Relaxed structures: C2/m NbAs2(10-1) on P21/c Ba3As14(011)

4 cells of NbAs2(10-1) on 1 of Ba3As14(011), with [010] along [100]; the film is strained by +1.0% and −3.1% in the plane and +1.0% along its normal. The learned potential PET-MAD placed the film on the substrate, for up to three pairs of terminations. DFT then relaxed up to 6 Å on each side of the interface, with the rest of the substrate held and the rest of the film rigid, and the same atoms of each slab alone.

The interface (148 As, 18 Ba and 32 Nb atoms), relaxed in r2SCAN+rVV10:
198
Lattice="6.8782 0 0 -0.0321 16.9861 0 0 0 53.76" pbc="T T F"
As 0.935 2.496 6.513
As 6.225 3.963 7.416
Ba 5.627 0.561 8.207
As 2.517 2.473 8.334
As 2.819 4.842 8.822
As 0.55 5.484 8.944
As 4.036 14.015 9.112
As 6.305 14.516 9.628
As 6.264 3.521 9.943
As 2.713 15.902 10.026
As 1.05 1.833 10.2
Ba 4.675 7.217 10.28
As 2.138 9.656 10.466
As 4.324 0.286 11.183
As 2.906 13.703 11.274
As 0.784 8.171 11.834
Ba 0.035 12.002 11.797
As 5.963 15.636 11.787
Ba 3.437 3.44 11.867
As 3.747 10.268 12.119
As 2.487 6.639 12.602
As 4.502 14.097 13.001
As 0.342 3.552 13.46
As 5.644 5.343 13.515
Ba 2.04 16.484 13.546
As 4.06 8.203 13.565
As 0.395 9.339 13.938
As 6.089 1.526 14.31
As 2.634 10.098 14.369
As 0.81 13.596 14.654
As 3.85 2.163 14.907
As 4.247 4.534 15.351
Ba 1.287 6.468 15.615
As 6.145 15.043 15.811
As 0.637 2.857 15.881
Ba 5.495 11.432 16.077
As 2.536 13.365 16.341
As 2.932 15.737 16.785
As 5.972 4.304 17.039
As 4.148 7.801 17.324
As 0.693 16.374 17.382
As 6.387 8.561 17.754
Ba 4.742 1.416 18.147
As 2.722 9.697 18.127
As 1.138 12.557 18.178
As 6.44 14.348 18.233
As 2.221 3.756 18.596
As 4.265 11.233 19.164
As 3.017 7.592 19.511
As 0.823 2.243 19.915
Ba 6.846 5.967 19.901
As 5.991 9.69 19.886
Ba 3.391 14.46 19.901
As 3.797 4.341 20.29
As 2.549 0.7 20.637
As 4.593 8.177 21.205
As 0.342 14.571 21.569
As 5.644 16.363 21.623
As 4.092 2.236 21.674
Ba 2.072 10.517 21.654
As 0.427 3.373 22.047
As 6.089 12.545 22.419
As 2.666 4.132 22.477
As 0.842 7.629 22.762
As 3.85 13.182 23.015
As 4.247 15.554 23.46
Ba 1.319 0.501 23.724
As 6.177 9.076 23.92
As 0.637 13.877 23.99
Ba 5.527 5.465 24.186
As 2.567 7.399 24.45
As 2.964 9.771 24.894
As 5.972 15.323 25.147
As 4.18 1.835 25.432
As 0.725 10.407 25.491
As 6.419 2.594 25.863
As 2.754 3.731 26.236
As 1.17 6.59 26.287
As 6.472 8.382 26.341
Ba 4.742 12.435 26.255
As 2.372 14.762 26.638
As 4.264 5.213 27.412
As 3.07 1.624 27.627
Ba 0.012 16.907 27.895
As 6.05 3.661 28.015
Ba 3.332 8.45 27.951
As 0.937 13.305 27.981
As 3.976 15.258 28.335
As 2.626 11.684 28.705
As 4.761 2.044 29.274
As 0.182 8.84 29.365
As 0.159 6.39 29.689
As 4.208 13.16 29.745
As 0.612 14.553 30.051
Ba 2.566 4.162 30.486
As 5.131 9.742 30.487
As 2.894 15.117 30.564
As 1.784 7.762 30.99
As 5.263 6.059 31.295
Ba 0.846 11.649 31.435
As 5.189 8.242 32.392
As 0.687 8.545 33.001
As 2.686 5.631 33.454
As 6.134 5.563 33.601
As 2.651 14.314 33.586
As 6.135 14.322 33.555
As 2.687 2.194 33.905
As 6.141 2.161 33.99
As 2.683 10.791 34.13
As 6.132 10.804 34.261
Nb 0.997 4 34.743
Nb 4.39 3.97 34.731
Nb 0.976 12.604 34.847
Nb 4.403 12.605 34.763
Nb 0.957 6.954 35.171
Nb 4.403 6.95 35.164
Nb 0.956 15.487 35.288
Nb 4.408 15.488 35.281
As 2.711 0.482 35.638
As 6.152 0.478 35.701
As 2.69 8.927 35.698
As 6.109 8.902 35.773
As 2.698 5.266 36.417
As 6.128 5.285 36.419
As 2.7 13.836 36.506
As 6.113 13.833 36.507
As 0.991 2.877 37.17
As 4.425 2.887 37.176
As 0.972 11.385 37.199
As 4.411 11.4 37.173
As 4.408 7.744 37.749
As 0.98 7.751 37.753
As 0.961 16.263 37.817
As 4.402 16.267 37.816
Nb 2.711 1.184 38.328
Nb 6.15 1.185 38.344
Nb 2.696 9.672 38.321
Nb 6.13 9.673 38.339
Nb 2.706 4.094 38.903
Nb 6.145 4.094 38.903
Nb 2.69 12.587 38.903
Nb 6.129 12.587 38.903
As 0.984 6.032 39.459
As 4.423 6.032 39.459
As 0.968 14.525 39.459
As 4.407 14.525 39.459
As 0.989 2.392 40.096
As 4.429 2.392 40.096
As 0.973 10.885 40.096
As 4.412 10.885 40.096
As 2.715 0.029 40.824
As 6.154 0.029 40.824
As 2.699 8.522 40.824
As 6.138 8.522 40.824
As 2.706 4.885 41.452
As 6.145 4.885 41.452
As 2.69 13.379 41.452
As 6.129 13.379 41.452
Nb 0.981 6.819 42.011
Nb 4.42 6.819 42.011
Nb 0.965 15.313 42.011
Nb 4.405 15.313 42.011
Nb 0.994 1.238 42.59
Nb 4.433 1.238 42.59
Nb 0.977 9.731 42.59
Nb 4.417 9.731 42.59
As 2.71 3.168 43.106
As 6.149 3.168 43.106
As 2.694 11.661 43.106
As 6.133 11.661 43.106
As 2.699 8.034 43.752
As 6.138 8.034 43.752
As 2.683 16.527 43.752
As 6.122 16.527 43.752
As 0.983 5.662 44.429
As 4.422 5.662 44.429
As 0.967 14.155 44.429
As 4.406 14.155 44.429
As 0.989 1.978 45.235
As 4.428 1.978 45.235
As 0.973 10.471 45.235
As 4.412 10.471 45.235
Nb 2.706 3.986 45.619
Nb 6.146 3.986 45.619
Nb 2.69 12.479 45.619
Nb 6.13 12.479 45.619
Nb 2.7 6.898 46.163
Nb 6.139 6.898 46.163
Nb 2.683 15.391 46.163
Nb 6.123 15.391 46.163
As 0.995 0.246 46.899
As 4.434 0.246 46.899
As 0.979 8.739 46.899
As 4.418 8.739 46.899
As 0.983 5.153 47.313
As 4.422 5.153 47.313
As 0.967 13.646 47.313
As 4.406 13.646 47.313

The strained slab of C2/m NbAs2(10-1) alone (64 As and 32 Nb atoms), relaxed in r2SCAN+rVV10:
96
Lattice="6.8782 0 0 -0.0321 16.9861 0 0 0 26.88" pbc="T T F"
As 2.72 5.883 6.54
As 6.159 5.883 6.54
As 2.704 14.376 6.54
As 6.143 14.376 6.54
As 2.724 2.289 7.056
As 6.163 2.289 7.056
As 2.708 10.782 7.056
As 6.147 10.782 7.056
Nb 1.003 4.116 7.707
Nb 4.442 4.116 7.707
Nb 0.987 12.609 7.707
Nb 4.426 12.609 7.707
Nb 0.999 7.026 8.258
Nb 4.438 7.026 8.258
Nb 0.983 15.519 8.258
Nb 4.422 15.519 8.258
As 2.732 0.512 8.677
As 6.171 0.512 8.677
As 2.716 9.005 8.677
As 6.155 9.005 8.677
As 2.721 5.33 9.438
As 6.16 5.33 9.438
As 2.705 13.823 9.438
As 6.144 13.823 9.438
As 1.007 2.956 10.144
As 4.446 2.956 10.144
As 0.991 11.449 10.144
As 4.43 11.449 10.144
As 0.996 7.803 10.795
As 4.435 7.803 10.795
As 0.98 16.296 10.795
As 4.419 16.296 10.795
Nb 2.73 1.224 11.311
Nb 6.169 1.224 11.311
Nb 2.714 9.717 11.311
Nb 6.153 9.717 11.311
Nb 2.725 4.128 11.885
Nb 6.164 4.128 11.885
Nb 2.709 12.62 11.885
Nb 6.148 12.62 11.885
As 1.003 6.066 12.441
As 4.442 6.066 12.441
As 0.987 14.559 12.441
As 4.426 14.559 12.441
As 1.008 2.426 13.078
As 4.447 2.426 13.078
As 0.992 10.919 13.078
As 4.431 10.919 13.078
As 2.734 0.063 13.806
As 6.173 0.063 13.806
As 2.718 8.556 13.806
As 6.157 8.556 13.806
As 2.724 4.919 14.433
As 6.163 4.919 14.433
As 2.708 13.412 14.433
As 6.147 13.412 14.433
Nb 1 6.853 14.993
Nb 4.439 6.853 14.993
Nb 0.984 15.347 14.993
Nb 4.423 15.347 14.993
Nb 1.012 1.272 15.572
Nb 4.451 1.272 15.572
Nb 0.996 9.765 15.572
Nb 4.435 9.765 15.572
As 2.728 3.202 16.088
As 6.168 3.202 16.088
As 2.712 11.695 16.088
As 6.151 11.695 16.088
As 2.717 8.068 16.734
As 6.156 8.068 16.734
As 2.701 16.561 16.734
As 6.14 16.561 16.734
As 1.002 5.696 17.411
As 4.441 5.696 17.411
As 0.985 14.189 17.411
As 4.425 14.189 17.411
As 1.007 2.012 18.216
As 4.447 2.012 18.216
As 0.991 10.505 18.216
As 4.43 10.505 18.216
Nb 2.725 4.02 18.601
Nb 6.164 4.02 18.601
Nb 2.709 12.513 18.601
Nb 6.148 12.513 18.601
Nb 2.718 6.932 19.144
Nb 6.157 6.932 19.144
Nb 2.702 15.425 19.144
Nb 6.141 15.425 19.144
As 1.014 0.28 19.881
As 4.453 0.28 19.881
As 0.998 8.773 19.881
As 4.437 8.773 19.881
As 1.001 5.187 20.295
As 4.44 5.187 20.295
As 0.985 13.68 20.295
As 4.424 13.68 20.295
